Relaxed structures from a DFT study of Cl at the coincidence interface of Mo(110) with Ta-terminated WC-type TaN(0001)

They can include metastable forms and reference structures, such as a clean host or a free molecule. Learned potentials proposed many of the starting structures, and made any amorphous part.

A periodic cell (ClMo89N42Ta56), relaxed in r2SCAN with the first 43 atoms held:
188
Lattice="0 7.7175 0 -13.6428 0 0 -0.8689 -1.413 24.5561" pbc="T T T"
Mo -1.758 2.197 0.004
N -2.921 0.584 20.647
N -0.978 2.755 20.648
N -3.889 3.339 20.65
N -1.952 5.534 20.647
N -7.773 -1.166 20.66
N -10.701 -0.664 20.681
N -13.643 -0.034 20.654
N -5.828 1.098 20.654
N -8.746 1.564 20.668
N -11.68 2.104 20.679
N -6.8 3.826 20.656
N -9.723 4.302 20.677
N -12.662 4.89 20.669
N -4.857 6.083 20.653
Ta -3.247 -0.994 22.13
Ta -6.16 -0.54 22.134
Ta -9.056 -0.163 22.14
Ta -11.999 0.39 22.127
Ta -1.297 1.133 22.113
Ta -4.219 1.757 22.135
Ta -7.124 2.152 22.134
Ta -10.029 2.562 22.143
Ta -12.984 3.204 22.12
Ta -2.275 3.939 22.121
Ta -5.192 4.478 22.135
Ta -8.088 4.849 22.136
Ta -11.01 5.319 22.138
Ta -13.963 6.031 22.116
Mo -5.319 0.777 24.472
Mo -13.533 0.854 24.507
Mo -8.064 0.914 24.455
Mo -10.793 0.975 24.521
Mo -3.522 3.332 24.538
Mo -14.448 3.413 24.513
Mo -6.231 3.389 24.458
Mo -11.696 3.512 24.545
Mo -8.98 3.528 24.464
Mo -4.416 5.9 24.501
Mo -12.614 6.034 24.532
Mo -7.147 6.01 24.453
Mo -1.721 5.962 24.546
Mo -9.89 6.125 24.488
Mo -8.103 1.006 2.144
Mo -5.388 0.978 2.136
Mo -6.292 3.562 2.131
Mo -7.198 6.145 2.138
Mo -13.56 0.979 2.213
Mo -10.835 1.01 2.183
Mo -2.659 0.964 2.18
Mo -3.575 3.538 2.164
Mo -0.828 3.541 2.202
Mo -11.751 3.576 2.197
Mo -9.01 3.582 2.161
Mo -12.658 6.138 2.216
Mo -4.481 6.117 2.153
Mo -1.744 6.107 2.186
Mo -9.92 6.158 2.168
Mo -12.652 2.27 4.414
Mo -9.917 2.282 4.395
Mo -7.205 2.278 4.384
Mo -4.486 2.263 4.383
Mo -1.759 2.264 4.395
Mo -13.569 4.845 4.406
Mo -10.826 4.849 4.402
Mo -5.395 4.841 4.381
Mo -2.662 4.83 4.398
Mo -8.105 4.852 4.387
Mo -11.738 7.418 4.408
Mo -9.016 7.431 4.402
Mo -6.3 7.419 4.382
Mo -3.578 7.404 4.385
Mo -0.844 7.416 4.404
Mo -13.568 0.984 6.615
Mo -8.111 0.986 6.649
Mo -5.396 0.973 6.63
Mo -2.663 0.978 6.621
Mo -6.299 3.549 6.638
Mo -3.58 3.549 6.619
Mo -11.738 3.553 6.619
Mo -9.023 3.555 6.65
Mo -0.83 3.561 6.63
Mo -12.652 6.131 6.621
Mo -9.914 6.137 6.629
Mo -7.204 6.127 6.644
Mo -4.489 6.118 6.622
Mo -1.758 6.127 6.615
Mo -10.837 0.978 6.657
Mo -11.744 -0.265 8.849
Mo -3.573 -0.335 8.832
Mo -0.822 -0.321 8.809
Mo -4.49 2.23 8.848
Mo -1.757 2.24 8.801
Mo -12.66 2.294 8.841
Mo -13.579 4.834 8.797
Mo -2.655 4.802 8.825
Mo -10.828 4.884 8.819
Mo -9.026 -0.282 8.902
Mo -6.297 -0.328 8.883
Mo -9.911 2.291 8.88
Mo -7.202 2.262 8.897
Mo -8.1 4.843 8.889
Mo -5.392 4.815 8.869
Mo -2.657 0.893 11.015
Mo -13.545 1.053 11.039
Mo -3.581 3.426 11.031
Mo -11.742 3.674 11.003
Mo -1.811 6.063 11.039
Mo -5.365 0.859 11.1
Mo -8.096 0.997 11.134
Mo -10.849 1.137 11.091
Mo -6.273 3.48 11.119
Mo -0.881 3.461 11.058
Mo -9.031 3.62 11.118
Mo -4.438 5.999 11.062
Mo -7.208 6.096 11.125
Mo -9.931 6.231 11.094
Cl -12.508 5.959 11.451
Ta -9.071 -0.136 13.449
Ta -6.172 -0.504 13.452
Ta -11.985 0.402 13.504
Ta -1.287 1.078 13.47
Ta -4.219 1.767 13.454
Ta -7.135 2.194 13.455
Ta -10.032 2.59 13.453
Ta -12.988 3.127 13.459
Ta -2.269 3.92 13.474
Ta -5.189 4.506 13.453
Ta -8.1 4.881 13.456
Ta -11.02 5.299 13.467
Ta -13.964 6.016 13.473
Ta -3.247 6.716 13.464
N -10.69 -0.657 14.932
N -13.641 -0.045 14.945
N -2.922 0.584 14.941
N -5.83 1.114 14.935
N -8.749 1.583 14.928
N -11.678 2.091 14.916
N -0.976 2.742 14.935
N -3.889 3.345 14.938
N -6.803 3.846 14.936
N -9.727 4.323 14.922
N -12.658 4.871 14.92
N -1.936 5.536 14.937
N -4.857 6.096 14.935
N -7.776 6.57 14.933
Ta -12.985 3.251 16.35
Ta -6.161 -0.563 16.351
Ta -9.082 -0.062 16.353
Ta -12.007 0.478 16.361
Ta -1.293 1.083 16.356
Ta -4.216 1.66 16.351
Ta -7.135 2.177 16.351
Ta -10.058 2.683 16.351
Ta -2.266 3.854 16.353
Ta -5.188 4.41 16.351
Ta -8.108 4.916 16.353
Ta -11.033 5.437 16.354
Ta -13.957 6.025 16.355
Ta -3.24 6.62 16.354
N -10.705 -0.623 17.8
N -13.634 -0.04 17.797
N -2.915 0.55 17.795
N -5.835 1.087 17.795
N -8.757 1.596 17.797
N -11.682 2.141 17.798
N -0.965 2.735 17.794
N -3.888 3.308 17.794
N -6.807 3.828 17.796
N -9.732 4.342 17.798
N -12.658 4.907 17.795
N -1.938 5.504 17.795
N -4.861 6.059 17.795
N -7.781 6.569 17.797
Ta -3.242 -1.1 19.236
Ta -6.161 -0.571 19.239
Ta -9.083 -0.07 19.244
Ta -12.008 0.483 19.244
Ta -1.292 1.086 19.235
Ta -4.215 1.656 19.237
Ta -7.134 2.168 19.24
Ta -10.059 2.679 19.246
Ta -12.983 3.255 19.24
Ta -2.267 3.855 19.235
Ta -5.188 4.404 19.238
Ta -8.109 4.906 19.241
Ta -11.033 5.435 19.246
Ta -13.959 6.03 19.238

A periodic cell (ClMo89N42Ta56), relaxed in r2SCAN with the first 43 atoms held:
188
Lattice="0 7.7175 0 -13.6428 0 0 -0.8689 -1.413 24.5561" pbc="T T T"
Mo -1.758 2.197 0.004
N -2.921 0.584 20.647
N -0.978 2.755 20.648
N -3.889 3.339 20.65
N -1.952 5.534 20.647
N -7.773 -1.166 20.66
N -10.701 -0.664 20.681
N -13.643 -0.034 20.654
N -5.828 1.098 20.654
N -8.746 1.564 20.668
N -11.68 2.104 20.679
N -6.8 3.826 20.656
N -9.723 4.302 20.677
N -12.662 4.89 20.669
N -4.857 6.083 20.653
Ta -3.247 -0.994 22.13
Ta -6.16 -0.54 22.134
Ta -9.056 -0.163 22.14
Ta -11.999 0.39 22.127
Ta -1.297 1.133 22.113
Ta -4.219 1.757 22.135
Ta -7.124 2.152 22.134
Ta -10.029 2.562 22.143
Ta -12.984 3.204 22.12
Ta -2.275 3.939 22.121
Ta -5.192 4.478 22.135
Ta -8.088 4.849 22.136
Ta -11.01 5.319 22.138
Ta -13.963 6.031 22.116
Mo -5.319 0.777 24.472
Mo -13.533 0.854 24.507
Mo -8.064 0.914 24.455
Mo -10.793 0.975 24.521
Mo -3.522 3.332 24.538
Mo -14.448 3.413 24.513
Mo -6.231 3.389 24.458
Mo -11.696 3.512 24.545
Mo -8.98 3.528 24.464
Mo -4.416 5.9 24.501
Mo -12.614 6.034 24.532
Mo -7.147 6.01 24.453
Mo -1.721 5.962 24.546
Mo -9.89 6.125 24.488
Mo -8.104 1.005 2.144
Mo -5.39 0.976 2.136
Mo -6.294 3.56 2.132
Mo -7.2 6.143 2.138
Mo -13.561 0.976 2.214
Mo -10.836 1.007 2.185
Mo -2.66 0.96 2.179
Mo -3.576 3.536 2.164
Mo -0.829 3.539 2.202
Mo -11.751 3.573 2.198
Mo -9.011 3.581 2.161
Mo -12.659 6.134 2.216
Mo -4.482 6.114 2.152
Mo -1.745 6.105 2.186
Mo -9.922 6.156 2.17
Mo -12.654 2.264 4.414
Mo -9.92 2.277 4.397
Mo -7.209 2.273 4.384
Mo -4.489 2.258 4.381
Mo -1.76 2.258 4.397
Mo -13.571 4.837 4.406
Mo -10.83 4.843 4.404
Mo -8.11 4.848 4.389
Mo -5.398 4.836 4.38
Mo -2.665 4.823 4.396
Mo -11.741 7.411 4.411
Mo -9.019 7.424 4.403
Mo -6.304 7.414 4.381
Mo -3.581 7.4 4.383
Mo -0.846 7.409 4.405
Mo -13.57 0.974 6.619
Mo -8.116 0.976 6.647
Mo -5.4 0.965 6.629
Mo -2.667 0.972 6.619
Mo -11.744 3.545 6.626
Mo -6.303 3.541 6.634
Mo -3.583 3.538 6.619
Mo -0.834 3.549 6.625
Mo -12.656 6.119 6.628
Mo -9.923 6.126 6.642
Mo -7.209 6.119 6.643
Mo -4.492 6.111 6.618
Mo -1.764 6.116 6.609
Mo -10.843 0.968 6.656
Mo -9.029 3.55 6.651
Mo -0.85 -0.35 8.796
Mo -3.58 -0.34 8.83
Mo -4.492 2.222 8.847
Mo -1.755 2.235 8.807
Mo -12.671 2.273 8.84
Mo -13.583 4.836 8.814
Mo -2.659 4.789 8.821
Mo -11.753 -0.278 8.852
Mo -9.025 -0.295 8.895
Mo -6.298 -0.336 8.88
Mo -9.914 2.277 8.88
Mo -7.203 2.253 8.893
Mo -10.858 4.847 8.851
Mo -8.101 4.83 8.889
Mo -5.393 4.806 8.867
Mo -2.659 0.899 11.021
Mo -13.6 0.984 11.039
Mo -3.576 3.421 11.025
Mo -11.757 3.64 11.021
Mo -1.823 6.05 11.038
Mo -5.364 0.856 11.097
Mo -8.097 0.986 11.131
Mo -10.835 1.17 11.1
Mo -6.273 3.471 11.119
Mo -0.851 3.515 11.062
Mo -9.033 3.611 11.12
Mo -4.447 5.996 11.06
Mo -7.192 6.089 11.125
Mo -9.897 6.18 11.079
Cl -12.335 6.594 11.482
Ta -13.954 6.008 13.435
Ta -6.168 -0.506 13.454
Ta -9.063 -0.132 13.451
Ta -11.997 0.432 13.518
Ta -1.293 1.108 13.477
Ta -4.219 1.769 13.452
Ta -7.132 2.192 13.456
Ta -10.027 2.581 13.464
Ta -12.982 3.165 13.472
Ta -2.27 3.924 13.466
Ta -5.189 4.506 13.451
Ta -8.097 4.881 13.453
Ta -10.998 5.304 13.459
Ta -3.245 6.719 13.461
N -10.692 -0.651 14.929
N -13.642 -0.036 14.943
N -2.92 0.586 14.941
N -5.828 1.115 14.935
N -8.745 1.582 14.934
N -11.673 2.101 14.932
N -0.975 2.751 14.94
N -3.888 3.348 14.936
N -6.801 3.845 14.935
N -9.733 4.324 14.915
N -12.655 4.876 14.921
N -1.925 5.54 14.921
N -4.854 6.097 14.935
N -7.773 6.571 14.932
Ta -5.186 4.412 16.35
Ta -13.955 6.029 16.344
Ta -3.237 6.622 16.35
Ta -6.159 -0.563 16.35
Ta -9.081 -0.061 16.353
Ta -12.006 0.483 16.365
Ta -1.292 1.087 16.356
Ta -4.214 1.661 16.351
Ta -7.134 2.178 16.352
Ta -10.057 2.686 16.356
Ta -12.984 3.256 16.355
Ta -2.264 3.858 16.351
Ta -8.107 4.917 16.351
Ta -11.034 5.44 16.352
N -10.705 -0.621 17.8
N -13.633 -0.038 17.795
N -2.914 0.551 17.794
N -5.833 1.088 17.795
N -8.755 1.596 17.799
N -11.681 2.144 17.801
N -0.965 2.738 17.795
N -3.887 3.31 17.793
N -6.807 3.83 17.795
N -9.732 4.345 17.799
N -12.658 4.911 17.794
N -1.935 5.506 17.791
N -4.859 6.06 17.794
N -7.781 6.57 17.797
Ta -3.241 -1.099 19.235
Ta -6.16 -0.57 19.238
Ta -9.083 -0.069 19.244
Ta -12.008 0.484 19.245
Ta -1.292 1.087 19.235
Ta -4.215 1.657 19.236
Ta -7.134 2.168 19.24
Ta -10.058 2.68 19.247
Ta -12.983 3.257 19.241
Ta -2.267 3.857 19.234
Ta -5.187 4.405 19.237
Ta -8.108 4.907 19.241
Ta -11.033 5.436 19.245
Ta -13.959 6.031 19.236

A periodic cell (ClMo89N42Ta56), relaxed in r2SCAN with the first 43 atoms held:
188
Lattice="0 7.7175 0 -13.6428 0 0 -0.8689 -1.413 24.5561" pbc="T T T"
Mo -1.758 2.197 0.004
N -2.921 0.584 20.647
N -0.978 2.755 20.648
N -3.889 3.339 20.65
N -1.952 5.534 20.647
N -7.773 -1.166 20.66
N -10.701 -0.664 20.681
N -13.643 -0.034 20.654
N -5.828 1.098 20.654
N -8.746 1.564 20.668
N -11.68 2.104 20.679
N -6.8 3.826 20.656
N -9.723 4.302 20.677
N -12.662 4.89 20.669
N -4.857 6.083 20.653
Ta -3.247 -0.994 22.13
Ta -6.16 -0.54 22.134
Ta -9.056 -0.163 22.14
Ta -11.999 0.39 22.127
Ta -1.297 1.133 22.113
Ta -4.219 1.757 22.135
Ta -7.124 2.152 22.134
Ta -10.029 2.562 22.143
Ta -12.984 3.204 22.12
Ta -2.275 3.939 22.121
Ta -5.192 4.478 22.135
Ta -8.088 4.849 22.136
Ta -11.01 5.319 22.138
Ta -13.963 6.031 22.116
Mo -5.319 0.777 24.472
Mo -13.533 0.854 24.507
Mo -8.064 0.914 24.455
Mo -10.793 0.975 24.521
Mo -3.522 3.332 24.538
Mo -14.448 3.413 24.513
Mo -6.231 3.389 24.458
Mo -11.696 3.512 24.545
Mo -8.98 3.528 24.464
Mo -4.416 5.9 24.501
Mo -12.614 6.034 24.532
Mo -7.147 6.01 24.453
Mo -1.721 5.962 24.546
Mo -9.89 6.125 24.488
Mo -8.104 1.033 2.147
Mo -5.387 1.002 2.134
Mo -6.295 3.586 2.131
Mo -7.201 6.169 2.135
Mo -13.561 1.008 2.214
Mo -10.838 1.037 2.183
Mo -2.66 0.988 2.178
Mo -11.749 3.603 2.201
Mo -9.013 3.608 2.156
Mo -3.574 3.563 2.165
Mo -0.829 3.569 2.202
Mo -4.482 6.141 2.15
Mo -1.741 6.136 2.186
Mo -12.658 6.165 2.218
Mo -9.921 6.183 2.172
Mo -6.305 -0.251 4.377
Mo -11.739 -0.249 4.409
Mo -9.022 -0.243 4.394
Mo -0.846 -0.247 4.411
Mo -12.655 2.323 4.408
Mo -9.924 2.327 4.402
Mo -7.212 2.323 4.378
Mo -4.488 2.314 4.386
Mo -1.753 2.318 4.399
Mo -13.57 4.897 4.408
Mo -10.831 4.897 4.409
Mo -8.111 4.898 4.394
Mo -5.397 4.891 4.379
Mo -2.666 4.885 4.393
Mo -3.578 7.454 4.385
Mo -13.567 1.057 6.63
Mo -10.842 1.067 6.646
Mo -8.11 1.058 6.648
Mo -5.4 1.057 6.613
Mo -2.675 1.051 6.617
Mo -11.748 3.638 6.638
Mo -9.025 3.633 6.649
Mo -6.3 3.637 6.642
Mo -3.577 3.624 6.604
Mo -0.845 3.628 6.629
Mo -12.654 6.204 6.633
Mo -7.219 6.204 6.629
Mo -4.488 6.199 6.616
Mo -1.751 6.2 6.614
Mo -9.934 6.208 6.65
Mo -6.286 -0.231 8.845
Mo -3.569 -0.219 8.824
Mo -0.853 -0.19 8.814
Mo -4.477 2.333 8.834
Mo -1.756 2.368 8.805
Mo -5.407 4.882 8.819
Mo -2.674 4.947 8.808
Mo -13.58 4.953 8.833
Mo -11.752 -0.19 8.873
Mo -9.031 -0.204 8.888
Mo -7.227 2.342 8.872
Mo -12.667 2.389 8.86
Mo -9.935 2.377 8.89
Mo -8.111 4.931 8.891
Mo -10.841 4.956 8.883
Mo -5.407 0.992 11.045
Mo -2.687 1.088 11.044
Mo -13.572 1.159 11.038
Mo -3.613 3.603 11.008
Mo -8.101 1.064 11.115
Mo -10.854 1.19 11.107
Mo -6.302 3.504 11.083
Mo -9.032 3.692 11.129
Mo -0.875 3.678 11.066
Mo -11.769 3.784 11.083
Mo -7.206 6.186 11.096
Mo -1.723 6.235 11.071
Mo -12.694 6.333 11.05
Mo -9.937 6.3 11.119
Cl -4.753 5.831 11.584
Ta -11.962 0.332 13.447
Ta -4.218 1.714 13.449
Ta -10.982 5.309 13.447
Ta -6.174 -0.504 13.474
Ta -9.047 -0.117 13.457
Ta -1.271 1.004 13.466
Ta -7.128 2.197 13.468
Ta -10.014 2.587 13.451
Ta -12.947 3.109 13.454
Ta -2.248 3.828 13.475
Ta -5.196 4.398 13.525
Ta -8.092 4.902 13.455
Ta -13.943 5.912 13.473
Ta -3.212 6.642 13.456
N -10.681 -0.675 14.917
N -13.616 -0.103 14.917
N -2.909 0.52 14.921
N -5.832 1.084 14.941
N -8.736 1.571 14.937
N -11.659 2.074 14.909
N -0.959 2.685 14.927
N -9.705 4.306 14.929
N -12.638 4.834 14.907
N -1.942 5.479 14.929
N -4.861 6.062 14.948
N -7.763 6.564 14.938
N -3.888 3.295 14.951
N -6.793 3.819 14.952
Ta -11.998 0.457 16.345
Ta -1.28 1.046 16.347
Ta -12.973 3.221 16.345
Ta -11.023 5.417 16.348
Ta -13.946 5.991 16.349
Ta -6.155 -0.586 16.361
Ta -9.077 -0.076 16.355
Ta -4.207 1.623 16.354
Ta -7.13 2.156 16.363
Ta -10.049 2.668 16.351
Ta -2.258 3.818 16.355
Ta -5.18 4.383 16.371
Ta -8.101 4.9 16.357
Ta -3.233 6.583 16.351
N -10.702 -0.635 17.796
N -13.625 -0.059 17.788
N -2.908 0.526 17.789
N -5.829 1.071 17.799
N -8.753 1.583 17.801
N -11.676 2.124 17.793
N -0.958 2.711 17.789
N -3.881 3.285 17.796
N -6.804 3.815 17.803
N -9.727 4.33 17.798
N -12.65 4.888 17.791
N -1.934 5.481 17.79
N -4.855 6.043 17.799
N -7.778 6.557 17.8
Ta -6.159 -0.579 19.242
Ta -9.082 -0.076 19.245
Ta -12.005 0.475 19.24
Ta -1.288 1.075 19.232
Ta -4.212 1.645 19.238
Ta -7.132 2.161 19.244
Ta -10.057 2.672 19.246
Ta -12.98 3.246 19.238
Ta -2.263 3.844 19.235
Ta -5.185 4.395 19.243
Ta -8.107 4.9 19.244
Ta -11.031 5.428 19.244
Ta -13.955 6.02 19.235
Ta -3.237 6.607 19.236

A slab (ClMo90N42Ta56), relaxed in r2SCAN with the first 43 atoms held:
189
Lattice="0 7.7175 0 -13.6428 0 0 0 0 35.09" pbc="T T F"
N -2.921 0.584 13.675
N -5.828 1.098 13.682
N -8.746 1.564 13.696
N -11.68 2.104 13.707
N -0.978 2.755 13.675
N -3.889 3.339 13.678
N -6.8 3.826 13.684
N -9.723 4.302 13.704
N -12.662 4.89 13.697
N -1.952 5.534 13.675
N -4.857 6.083 13.681
N -7.773 6.551 13.688
N -10.701 7.053 13.709
N 0 7.683 13.682
Ta -1.297 1.133 15.141
Ta -12.984 3.204 15.148
Ta -2.275 3.939 15.149
Ta -0.32 6.031 15.143
Ta -11.999 0.39 15.154
Ta -4.219 1.757 15.163
Ta -7.124 2.152 15.162
Ta -10.029 2.562 15.171
Ta -5.192 4.478 15.163
Ta -8.088 4.849 15.164
Ta -11.01 5.319 15.166
Ta -3.247 6.723 15.158
Ta -6.16 7.177 15.162
Ta -9.056 7.554 15.168
Mo -5.319 0.777 17.499
Mo -13.533 0.854 17.535
Mo -8.064 0.914 17.482
Mo -10.793 0.975 17.549
Mo -6.231 3.389 17.485
Mo -0.805 3.413 17.541
Mo -8.98 3.528 17.492
Mo -4.416 5.9 17.528
Mo -7.147 6.01 17.481
Mo -9.89 6.125 17.516
Mo -2.626 0.784 17.587
Mo -3.522 3.332 17.566
Mo -11.696 3.512 17.573
Mo -12.614 6.034 17.56
Mo -1.721 5.962 17.573
Cl -8.746 1.627 4.687
Ta -12.044 0.503 6.513
Ta -1.286 1.081 6.502
Ta -4.205 1.626 6.506
Ta -7.068 2.188 6.491
Ta -10.111 2.757 6.495
Ta -12.977 3.271 6.51
Ta -2.255 3.835 6.5
Ta -5.182 4.374 6.507
Ta -8.102 4.952 6.518
Ta -11.033 5.472 6.517
Ta -0.313 6.029 6.505
Ta -3.23 6.587 6.501
Ta -6.129 7.109 6.509
Ta -9.101 7.614 6.495
N -8.759 1.611 7.927
N -2.907 0.525 7.97
N -5.824 1.07 7.967
N -11.689 2.168 7.973
N -0.964 2.728 7.973
N -3.882 3.281 7.971
N -6.799 3.823 7.97
N -9.739 4.37 7.974
N -12.66 4.924 7.978
N -1.935 5.487 7.972
N -4.859 6.038 7.972
N -7.784 6.565 7.971
N -10.712 7.12 7.973
N -13.628 7.685 7.975
Ta -12.005 0.507 9.384
Ta -1.288 1.071 9.379
Ta -4.211 1.627 9.38
Ta -7.137 2.163 9.372
Ta -10.058 2.705 9.376
Ta -12.983 3.268 9.386
Ta -2.263 3.831 9.379
Ta -5.185 4.378 9.382
Ta -8.112 4.912 9.386
Ta -11.034 5.463 9.391
Ta -0.314 6.028 9.382
Ta -3.237 6.589 9.378
Ta -6.163 7.132 9.38
Ta -9.085 7.671 9.375
N -2.913 0.534 10.82
N -5.836 1.074 10.821
N -8.758 1.601 10.822
N -11.68 2.153 10.83
N -0.964 2.729 10.823
N -3.887 3.29 10.822
N -6.809 3.819 10.824
N -9.732 4.351 10.832
N -12.658 4.917 10.83
N -1.939 5.492 10.822
N -4.862 6.043 10.821
N -7.784 6.57 10.825
N -10.706 7.112 10.831
N -13.631 7.682 10.824
Ta -12.008 0.488 12.273
Ta -1.292 1.084 12.263
Ta -4.215 1.649 12.266
Ta -7.134 2.165 12.267
Ta -10.058 2.683 12.275
Ta -12.983 3.258 12.271
Ta -2.267 3.85 12.264
Ta -5.188 4.398 12.267
Ta -8.109 4.906 12.272
Ta -11.034 5.44 12.277
Ta -0.317 6.031 12.267
Ta -3.241 6.611 12.265
Ta -6.161 7.142 12.268
Ta -9.083 7.651 12.272
Mo -4.434 2.13 19.746
Mo -9.877 2.177 19.734
Mo -7.156 2.156 19.708
Mo -8.063 4.74 19.711
Mo -5.343 4.709 19.73
Mo -10.79 4.751 19.747
Mo -8.969 7.319 19.721
Mo -6.249 7.29 19.715
Mo -1.694 2.134 19.784
Mo -12.619 2.169 19.78
Mo -13.527 4.73 19.797
Mo -2.606 4.7 19.769
Mo -11.706 7.322 19.761
Mo -3.522 7.271 19.759
Mo -0.788 7.29 19.797
Mo -13.519 0.87 21.991
Mo -10.788 0.878 21.974
Mo -8.067 0.874 21.954
Mo -5.345 0.861 21.962
Mo -2.617 0.865 21.989
Mo -11.695 3.447 21.983
Mo -6.253 3.438 21.956
Mo -3.527 3.432 21.981
Mo -0.792 3.442 21.993
Mo -8.973 3.45 21.959
Mo -12.605 6.016 21.989
Mo -9.881 6.025 21.966
Mo -7.16 6.015 21.953
Mo -4.435 6.004 21.971
Mo -1.707 6.013 21.993
Mo -12.61 2.159 24.213
Mo -9.88 2.159 24.203
Mo -7.155 2.161 24.198
Mo -4.431 2.161 24.204
Mo -1.699 2.159 24.215
Mo -13.52 4.731 24.214
Mo -10.789 4.732 24.208
Mo -8.062 4.733 24.197
Mo -5.34 4.733 24.2
Mo -2.61 4.732 24.213
Mo -11.699 7.304 24.212
Mo -8.97 7.305 24.199
Mo -6.248 7.306 24.199
Mo -3.521 7.305 24.209
Mo -0.788 7.304 24.214
Mo -10.788 0.873 26.447
Mo -8.063 0.874 26.44
Mo -5.339 0.873 26.443
Mo -2.612 0.874 26.449
Mo -11.698 3.446 26.449
Mo -8.971 3.447 26.442
Mo -6.247 3.446 26.441
Mo -3.522 3.446 26.447
Mo -9.879 6.019 26.444
Mo -7.155 6.019 26.439
Mo -4.431 6.018 26.445
Mo -13.52 0.873 26.452
Mo -0.789 3.446 26.452
Mo -12.609 6.018 26.451
Mo -1.701 6.019 26.451
Mo -12.61 2.159 28.574
Mo -9.879 2.157 28.572
Mo -7.154 2.161 28.57
Mo -4.427 2.166 28.573
Mo -1.698 2.165 28.575
Mo -13.521 4.733 28.575
Mo -10.788 4.73 28.573
Mo -8.062 4.732 28.57
Mo -5.336 4.738 28.571
Mo -2.607 4.739 28.574
Mo -11.699 7.302 28.573
Mo -8.97 7.303 28.571
Mo -6.245 7.309 28.57
Mo -3.518 7.311 28.574
Mo -0.788 7.308 28.575
